Relaxed structures: Ag(111) on TaN-ended Ta2N(−12−11) (ε-Fe2N structure)

The metal film is strained to fit the substrate, and the learned potential PET-MAD placed it. DFT then relaxed the substrate's upper half and the film's two nearest planes, with the rest of the film rigid.

The substrate's slab alone (24 N and 48 Ta atoms), relaxed in r2SCAN+rVV10:
72
Lattice="7.2167 0 0 -2.8489 14.1494 0 0 0 28.8123" pbc="T T F"
N 6.69 0.43 5.5
N 5.266 7.505 5.5
N -0.261 4.167 6.297
Ta -0.525 6.339 6.347
N 1.656 6.509 6.298
N -1.685 11.241 6.297
Ta -1.95 13.413 6.347
N 0.232 13.583 6.298
Ta 2.795 1.505 6.499
Ta 4.869 4.039 6.504
Ta 1.37 8.58 6.499
Ta 3.445 11.113 6.504
Ta -0.062 2.023 6.606
Ta 3.796 6.739 6.606
Ta -1.487 9.098 6.606
Ta 2.372 13.814 6.606
Ta 1.805 4.431 6.736
Ta 0.38 11.505 6.736
N 3.317 3.191 7.623
N 1.892 10.266 7.623
Ta 4.836 1.95 8.574
Ta -0.414 4.303 8.619
Ta 1.492 6.631 8.619
Ta 3.411 9.024 8.574
Ta -1.838 11.378 8.619
Ta 0.067 13.706 8.619
N -0.253 2.177 8.788
N 3.608 6.893 8.788
N -1.678 9.251 8.788
N 2.184 13.968 8.788
Ta 7.17 0.038 8.975
Ta 1.884 2.397 8.974
Ta 3.814 4.754 8.974
Ta 5.746 7.113 8.975
Ta 0.46 9.472 8.974
Ta 2.39 11.829 8.974
N 0.001 5.907 9.959
N -1.424 12.982 9.959
Ta -0.457 2.344 10.932
Ta 1.467 4.707 10.914
Ta 3.403 7.059 10.931
Ta -1.881 9.418 10.932
Ta 0.042 11.781 10.914
Ta 1.978 14.133 10.931
N 1.685 2.59 11.16
N 3.584 4.91 11.16
N 0.261 9.665 11.16
N 2.16 11.985 11.16
Ta 1.853 0.436 11.288
Ta 3.825 2.776 11.315
Ta 5.729 5.171 11.288
Ta 0.428 7.511 11.288
Ta 2.401 9.85 11.315
Ta 4.305 12.246 11.288
N 5.332 1.541 12.314
N 3.908 8.616 12.314
Ta 6.848 0.3 13.18
Ta 1.475 2.693 13.248
Ta 3.443 5.096 13.248
Ta 5.424 7.375 13.18
Ta 0.051 9.767 13.248
Ta 2.018 12.17 13.248
Ta 3.791 0.716 13.467
Ta 5.837 3.216 13.465
Ta 0.529 5.474 13.455
Ta 2.366 7.79 13.467
Ta 4.413 10.291 13.465
Ta -0.896 12.549 13.455
N 1.712 0.566 13.633
N 5.575 5.284 13.633
N 0.287 7.64 13.633
N 4.15 12.359 13.633

The strained film alone (60 Ag atoms), relaxed in r2SCAN+rVV10:
60
Lattice="7.2167 0 0 -2.8489 14.1494 0 0 0 28.8123" pbc="T T F"
Ag 3.306 0.392 15.619
Ag 0.71 1.336 15.619
Ag 5.332 2.279 15.619
Ag 2.736 3.222 15.619
Ag 0.141 4.166 15.619
Ag 4.762 5.109 15.619
Ag 2.166 6.052 15.619
Ag -0.429 6.995 15.619
Ag 4.192 7.939 15.619
Ag 1.597 8.882 15.619
Ag -0.999 9.825 15.619
Ag 3.622 10.768 15.619
Ag 1.027 11.712 15.619
Ag -1.569 12.655 15.619
Ag 3.053 13.598 15.619
Ag 1.695 0.058 18.021
Ag 6.317 1.001 18.021
Ag 3.721 1.945 18.021
Ag 1.126 2.888 18.021
Ag 5.747 3.831 18.021
Ag 3.151 4.775 18.021
Ag 0.556 5.718 18.021
Ag 5.177 6.661 18.021
Ag 2.581 7.605 18.021
Ag -0.014 8.548 18.021
Ag 4.607 9.491 18.021
Ag 2.012 10.434 18.021
Ag -0.584 11.378 18.021
Ag 4.037 12.321 18.021
Ag 1.442 13.264 18.021
Ag 4.705 0.668 20.416
Ag 2.11 1.611 20.416
Ag -0.486 2.554 20.416
Ag 4.135 3.498 20.416
Ag 1.54 4.441 20.416
Ag -1.056 5.384 20.416
Ag 3.566 6.327 20.416
Ag 0.97 7.271 20.416
Ag -1.625 8.214 20.416
Ag 2.996 9.157 20.416
Ag 0.4 10.101 20.416
Ag -2.195 11.044 20.416
Ag 2.426 11.987 20.416
Ag -0.169 12.93 20.416
Ag -2.765 13.874 20.416
Ag 3.165 0.353 22.769
Ag 0.569 1.297 22.769
Ag 5.191 2.24 22.769
Ag 2.595 3.183 22.769
Ag 0 4.127 22.769
Ag 4.621 5.07 22.769
Ag 2.025 6.013 22.769
Ag -0.57 6.956 22.769
Ag 4.051 7.9 22.769
Ag 1.455 8.843 22.769
Ag -1.14 9.786 22.769
Ag 3.481 10.729 22.769
Ag 0.886 11.673 22.769
Ag -1.71 12.616 22.769
Ag 2.911 13.559 22.769
